Relaxed crystal structures

Ge3MoSe6 (P2/c), relaxed in r2SCAN+rVV10:
{"group": "P2/c", "cell": {"a": 19.776, "b": 3.622, "c": 6.302, "beta": 90.06}, "sites": [["Ge", "2e", 0, 0.2502, 0.25], ["Ge", "4g", 0.3052, 0.2449, 0.92], ["Mo", "2f", 0.5, 0.2108, 0.25], ["Se", "4g", 0.0749, 0.2497, 0.5835], ["Se", "4g", 0.2347, 0.2552, 0.2523], ["Se", "4g", 0.4224, 0.2753, 0.5805]]}

Ge3MoSe6 (P3m1), relaxed in r2SCAN+rVV10:
{"group": "P3m1", "cell": {"a": 3.523, "c": 21.642}, "sites": [["Ge", "1a", 0, 0, 0], ["Se", "1c", "2/3", "1/3", 0.0695], ["Se", "1a", 0, 0, 0.2231], ["Ge", "1b", "1/3", "2/3", 0.2901], ["Se", "1c", "2/3", "1/3", 0.4311], ["Mo", "1a", 0, 0, 0.5047], ["Se", "1c", "2/3", "1/3", 0.5781], ["Ge", "1b", "1/3", "2/3", 0.7162], ["Se", "1a", 0, 0, 0.7832], ["Se", "1b", "1/3", "2/3", 0.9304]]}

Ge3Se4 (R-3m), no spin, relaxed in r2SCAN+rVV10:
{"group": "R-3m", "cell": {"a": 3.785, "c": 37.419}, "sites": [["Ge", "3a", 0, 0, 0], ["Ge", "6c", 0, 0, 0.424], ["Se", "6c", 0, 0, 0.2923], ["Se", "6c", 0, 0, 0.127]]}

Ge3MoSe6 (P1), relaxed in r2SCAN+rVV10:
{"group": "P1", "cell": {"a": 6.563, "b": 6.534, "c": 27.365, "alpha": 91.67, "beta": 85.63, "gamma": 120.05}, "sites": [["Ge", "1a", 0.7, 0.355, 0.004], ["Ge", "1a", 0.3825, 0.7003, 0.9691], ["Se", "1a", 0.1005, 0.3973, 0.0348], ["Se", "1a", 0.7763, 0.7578, 0.0331], ["Se", "1a", -0.0176, 0.6564, 0.9382], ["Se", "1a", 0.3087, 0.299, 0.9394], ["Ge", "1a", 0.0797, 0.4492, 0.1209], ["Ge", "1a", 0.7342, 0.7619, 0.119], ["Ge", "1a", 0.0076, 0.6054, 0.8522], ["Ge", "1a", 0.354, 0.2944, 0.8536], ["Se", "1a", 0.7204, 0.1045, 0.1476], ["Se", "1a", 0.0577, 0.7742, 0.1555], ["Se", "1a", 0.3902, 0.4415, 0.158], ["Se", "1a", 0.3657, -0.0499, 0.8257], ["Se", "1a", 0.0364, 0.2877, 0.8159], ["Se", "1a", 0.6992, 0.6088, 0.8137], ["Se", "1a", 0.0068, 0.1048, 0.2717], ["Se", "1a", 0.3399, 0.7742, 0.2719], ["Se", "1a", 0.6712, 0.4362, 0.2719], ["Ge", "1a", 0.3229, 0.1027, 0.3209], ["Ge", "1a", -0.0106, 0.4359, 0.3203], ["Ge", "1a", 0.656, 0.7695, 0.3203], ["Ge", "1a", 0.63, 0.0997, 0.391], ["Ge", "1a", -0.036, 0.7668, 0.3917], ["Ge", "1a", 0.2969, 0.4328, 0.3918], ["Se", "1a", -0.0557, 0.0971, 0.4401], ["Se", "1a", 0.2828, 0.7667, 0.4402], ["Se", "1a", 0.614, 0.4282, 0.4402], ["Se", "1a", 0.0638, 0.0829, 0.5683], ["Se", "1a", 0.5632, 0.0845, 0.568], ["Se", "1a", 0.061, 0.5822, 0.5683], ["Se", "1a", 0.5618, 0.5849, 0.5683], ["Mo", "1a", 0.2076, 0.4135, 0.6294], ["Mo", "1a", 0.708, 0.4149, 0.6294], ["Mo", "1a", 0.2094, 0.9135, 0.6293], ["Mo", "1a", 0.7089, 0.915, 0.6293], ["Se", "1a", 0.0209, 0.0759, 0.6904], ["Se", "1a", 0.5219, 0.0788, 0.6905], ["Se", "1a", 0.0205, 0.5773, 0.6906], ["Se", "1a", 0.5191, 0.5781, 0.6904]]}

Ge2Se3 (P-31m), no spin, relaxed in r2SCAN+rVV10:
{"group": "P-31m", "cell": {"a": 6.496, "c": 7.562}, "sites": [["Ge", "4h", "1/3", "2/3", 0.1614], ["Se", "6k", 0.3239, 0, 0.2793]]}

Ge3MoSe6 (P1), relaxed in r2SCAN+rVV10:
{"group": "P1", "cell": {"a": 6.533, "b": 6.56, "c": 54.29, "alpha": 88.96, "beta": 90.04, "gamma": 119.86}, "sites": [["Se", "1a", 0.1667, 0, 0], ["Se", "1a", 0.6682, 0.0032, 0], ["Se", "1a", 0.17, 0.5018, 0], ["Se", "1a", 0.6684, 0.5015, -0.0001], ["Mo", "1a", 0.3322, 0.3279, 0.0307], ["Mo", "1a", 0.8328, 0.3295, 0.0307], ["Mo", "1a", 0.3319, 0.8286, 0.0307], ["Mo", "1a", 0.831, 0.8283, 0.0307], ["Se", "1a", 0.1618, -0.011, 0.0614], ["Se", "1a", 0.6627, -0.0098, 0.0614], ["Se", "1a", 0.1633, 0.4894, 0.0614], ["Se", "1a", 0.6626, 0.4895, 0.0614], ["Se", "1a", 0.3232, 0.3101, 0.1211], ["Se", "1a", 0.8227, 0.3103, 0.1211], ["Se", "1a", 0.3231, 0.8095, 0.1211], ["Se", "1a", 0.8239, 0.8107, 0.1211], ["Mo", "1a", 0.1547, -0.0287, 0.1519], ["Mo", "1a", 0.6539, -0.0289, 0.1518], ["Mo", "1a", 0.1532, 0.4702, 0.1519], ["Mo", "1a", 0.6537, 0.4718, 0.1519], ["Se", "1a", 0.3175, 0.298, 0.1827], ["Se", "1a", 0.8161, 0.2981, 0.1825], ["Se", "1a", 0.3175, 0.7965, 0.1825], ["Se", "1a", 0.819, 0.7995, 0.1825], ["Se", "1a", 0.3111, -0.0472, 0.2469], ["Se", "1a", -0.0195, 0.2838, 0.2469], ["Se", "1a", 0.642, 0.6141, 0.2469], ["Ge", "1a", 0.6427, -0.0546, 0.2712], ["Ge", "1a", -0.0244, 0.6125, 0.2712], ["Ge", "1a", 0.3087, 0.2784, 0.2716], ["Ge", "1a", -0.0258, -0.0613, 0.3068], ["Ge", "1a", 0.3072, 0.6047, 0.3071], ["Ge", "1a", 0.6402, 0.2716, 0.3071], ["Se", "1a", 0.3036, -0.0663, 0.3315], ["Se", "1a", -0.0282, 0.2655, 0.3315], ["Se", "1a", 0.6396, 0.6015, 0.3314], ["Se", "1a", 0.6398, -0.078, 0.3903], ["Se", "1a", -0.0323, 0.5927, 0.3905], ["Se", "1a", 0.2969, 0.2512, 0.3905], ["Ge", "1a", 0.3011, 0.5862, 0.4071], ["Ge", "1a", 0.6337, 0.2513, 0.4071], ["Ge", "1a", 0.2979, 0.5774, 0.4521], ["Ge", "1a", 0.6304, 0.2425, 0.4521], ["Se", "1a", 0.289, -0.0932, 0.4683], ["Se", "1a", -0.036, 0.2334, 0.4681], ["Se", "1a", 0.6374, 0.5803, 0.4681], ["Se", "1a", 0.635, -0.1051, 0.5296], ["Se", "1a", -0.039, 0.5673, 0.5298], ["Se", "1a", 0.2886, 0.2224, 0.5298], ["Ge", "1a", 0.2945, 0.5591, 0.5461], ["Ge", "1a", 0.6271, 0.2242, 0.5461], ["Ge", "1a", 0.2913, 0.5503, 0.5911], ["Ge", "1a", 0.6238, 0.2154, 0.5911], ["Se", "1a", 0.283, -0.1203, 0.6074], ["Se", "1a", -0.0427, 0.2068, 0.6072], ["Se", "1a", 0.6304, 0.5527, 0.6072], ["Se", "1a", 0.6274, -0.1331, 0.6687], ["Se", "1a", -0.0467, 0.5393, 0.6689], ["Se", "1a", 0.2811, 0.1945, 0.6687], ["Ge", "1a", 0.2868, 0.5307, 0.6851], ["Ge", "1a", 0.6191, 0.1962, 0.6852], ["Ge", "1a", 0.2821, 0.5215, 0.7301], ["Ge", "1a", 0.6141, 0.1862, 0.7302], ["Se", "1a", 0.2721, -0.1496, 0.7462], ["Se", "1a", -0.0519, 0.1783, 0.7463], ["Se", "1a", 0.6191, 0.5218, 0.7466], ["Se", "1a", 0.6425, -0.1575, 0.8045], ["Se", "1a", -0.0236, 0.5105, 0.8089], ["Se", "1a", 0.3044, 0.1643, 0.8096], ["Ge", "1a", 0.3209, 0.5117, 0.8244], ["Ge", "1a", 0.647, 0.1617, 0.8253], ["Ge", "1a", 0.5929, 0.1016, 0.8715], ["Ge", "1a", 0.3292, 0.5786, 0.8696], ["Se", "1a", 0.0121, 0.1478, 0.8755], ["Se", "1a", 0.702, 0.5394, 0.8743], ["Ge", "1a", 0.0094, 0.169, 0.9193], ["Ge", "1a", 0.6797, 0.5127, 0.9182], ["Se", "1a", 0.6784, -0.165, 0.937], ["Se", "1a", 0.01, 0.5039, 0.9351], ["Se", "1a", 0.3494, 0.1781, 0.936]]}

Ge3MoSe6 (P-1), relaxed in r2SCAN+rVV10:
{"group": "P-1", "cell": {"a": 6.573, "b": 6.573, "c": 54.927, "alpha": 88.52, "beta": 95.34, "gamma": 119.84}, "sites": [["Ge", "2i", 1.0131, 0.3302, -0.0058], ["Ge", "2i", 0.6736, 0.983, 0.0058], ["Se", "2i", 0.3151, 0.3022, 0.0194], ["Ge", "2i", 0.9943, 0.6429, 0.0508], ["Ge", "2i", 0.6765, 0.9607, 0.0508], ["Se", "2i", 0.6861, 0.2976, 0.067], ["Se", "2i", 0.9867, 0.9378, 0.0737], ["Se", "2i", 0.3421, 0.6416, 0.067], ["Se", "2i", 0.7563, 0.0028, 0.1301], ["Se", "2i", 0.089, 0.6701, 0.1301], ["Se", "2i", 0.4242, 0.3386, 0.1292], ["Ge", "2i", 0.7695, 0.3399, 0.1465], ["Ge", "2i", 0.437, 0.6724, 0.1465], ["Ge", "2i", 0.8078, 0.3487, 0.1911], ["Ge", "2i", 0.4754, 0.6811, 0.1911], ["Se", "2i", 0.4834, 0.0185, 0.207], ["Se", "2i", 0.8264, 0.6887, 0.2077], ["Se", "2i", 0.1556, 0.3461, 0.207], ["Se", "2i", 0.8794, 0.0295, 0.2683], ["Se", "2i", 0.2083, 0.7022, 0.2683], ["Se", "2i", 0.5361, 0.3588, 0.2685], ["Ge", "2i", 0.8897, 0.3676, 0.2843], ["Ge", "2i", 0.5562, 0.7015, 0.2846], ["Ge", "2i", 0.9303, 0.3785, 0.3289], ["Ge", "2i", 0.5967, 0.7125, 0.3293], ["Se", "2i", 0.615, 0.0515, 0.346], ["Se", "2i", 0.9442, 0.7137, 0.3459], ["Se", "2i", 0.278, 0.3844, 0.346], ["Se", "2i", 0.5046, 0.3958, 0.4096], ["Se", "2i", 1.0029, 0.3959, 0.4094], ["Se", "2i", 0.5013, 0.8943, 0.4096], ["Se", "2i", 1.0031, 0.8976, 0.4096], ["Mo", "2i", -0.1375, 0.0698, 0.4399], ["Mo", "2i", 0.3633, 0.0696, 0.44], ["Mo", "2i", -0.1358, 0.5703, 0.4399], ["Mo", "2i", 0.363, 0.5686, 0.4399], ["Se", "2i", 0.5579, 0.4099, 0.4704], ["Se", "2i", 1.0571, 0.4097, 0.4704], ["Se", "2i", 0.5565, 0.909, 0.4704], ["Se", "2i", 1.057, 0.9103, 0.4704]]}

Ge2Se3 (C2/m), no spin, relaxed in r2SCAN+rVV10:
{"group": "C2/m", "cell": {"a": 6.499, "b": 11.281, "c": 7.892, "beta": 105.37}, "sites": [["Ge", "8j", 0.0503, 0.3337, 0.1603], ["Se", "4i", 0.7601, 0, 0.2829], ["Se", "8j", 0.2514, 0.1638, 0.2785]]}

Ge3MoSe6 (P-1), relaxed in r2SCAN+rVV10:
{"group": "P-1", "cell": {"a": 6.533, "b": 6.533, "c": 53.872, "alpha": 89.55, "beta": 89.75, "gamma": 119.49}, "sites": [["Se", "2i", 0.7961, 0.203, -0.0001], ["Ge", "2i", 0.7075, 0.343, 0.0366], ["Ge", "2i", 0.3452, 0.7054, 0.0367], ["Se", "2i", 0.7152, 0.713, 0.0381], ["Se", "2i", 0.0422, 0.3905, 0.0592], ["Se", "2i", 0.3965, 0.0398, 0.0597], ["Se", "2i", 0.0224, 0.0317, 0.1173], ["Se", "2i", 0.3567, 0.7016, 0.1179], ["Se", "2i", 0.6852, 0.3637, 0.119], ["Ge", "2i", 0.0244, 0.365, 0.1349], ["Ge", "2i", 0.6901, 0.7019, 0.1352], ["Ge", "2i", 0.025, 0.3634, 0.1802], ["Ge", "2i", 0.6905, 0.7005, 0.1804], ["Se", "2i", 0.6903, 0.0331, 0.1977], ["Se", "2i", 0.0275, 0.7004, 0.1967], ["Se", "2i", 0.359, 0.3625, 0.1973], ["Se", "2i", 0.3496, 0.0221, 0.2578], ["Se", "2i", 0.0162, 0.3555, 0.2579], ["Se", "2i", 0.683, 0.6885, 0.2579], ["Ge", "2i", 0.6809, 0.0197, 0.2825], ["Ge", "2i", 0.0137, 0.6856, 0.2825], ["Ge", "2i", 0.3478, 0.3528, 0.2825], ["Ge", "2i", 0.0141, 0.0187, 0.3186], ["Ge", "2i", 0.3475, 0.6853, 0.3187], ["Ge", "2i", 0.6808, 0.352, 0.3182], ["Se", "2i", 0.3478, 0.0187, 0.3432], ["Se", "2i", 0.0092, 0.349, 0.3432], ["Se", "2i", 0.6787, 0.6801, 0.3432], ["Se", "2i", 0.1759, 0.3438, 0.408], ["Se", "2i", 0.6744, 0.3438, 0.4079], ["Se", "2i", 0.1729, 0.8423, 0.408], ["Se", "2i", 0.6745, 0.8453, 0.408], ["Mo", "2i", 0.3388, 0.1728, 0.4389], ["Mo", "2i", 0.8393, 0.1743, 0.4389], ["Mo", "2i", 0.3386, 0.6735, 0.439], ["Mo", "2i", 0.8378, 0.6733, 0.4389], ["Se", "2i", 0.1695, 0.337, 0.4699], ["Se", "2i", 0.6689, 0.3371, 0.4699], ["Se", "2i", 0.1682, 0.8365, 0.4699], ["Se", "2i", 0.669, 0.8378, 0.4699]]}

Ge3MoSe6 (P-1), relaxed in r2SCAN+rVV10:
{"group": "P-1", "cell": {"a": 7.146, "b": 11.346, "c": 13.817, "alpha": 70.05, "beta": 75.14, "gamma": 80.85}, "sites": [["Ge", "2i", 0.0122, 0.3847, 0.0339], ["Ge", "2i", 0.1075, 0.2784, 0.8957], ["Ge", "2i", 0.2411, 0.293, 0.6232], ["Ge", "2i", 0.272, 0.6964, 0.3647], ["Ge", "2i", 0.3946, 0.7194, 0.1006], ["Ge", "2i", 0.4887, 0.6148, 0.964], ["Mo", "2i", 0.0529, 0.086, 0.536], ["Mo", "2i", 0.3756, 0.9179, 0.4675], ["Se", "2i", 0.0279, 0.3374, 0.5037], ["Se", "2i", 0.094, 0.8538, 0.6216], ["Se", "2i", 0.1183, 0.8651, 0.0825], ["Se", "2i", 0.1548, 0.4305, 0.726], ["Se", "2i", 0.2206, 0.3099, 0.1547], ["Se", "2i", 0.2405, 0.9242, 0.3113], ["Se", "2i", 0.2733, 0.0737, 0.6747], ["Se", "2i", 0.2779, 0.69, 0.8452], ["Se", "2i", 0.3549, 0.5552, 0.2631], ["Se", "2i", 0.3835, 0.135, 0.9189], ["Se", "2i", 0.3828, 0.1471, 0.4014], ["Se", "2i", 0.4522, 0.6628, 0.4992]]}
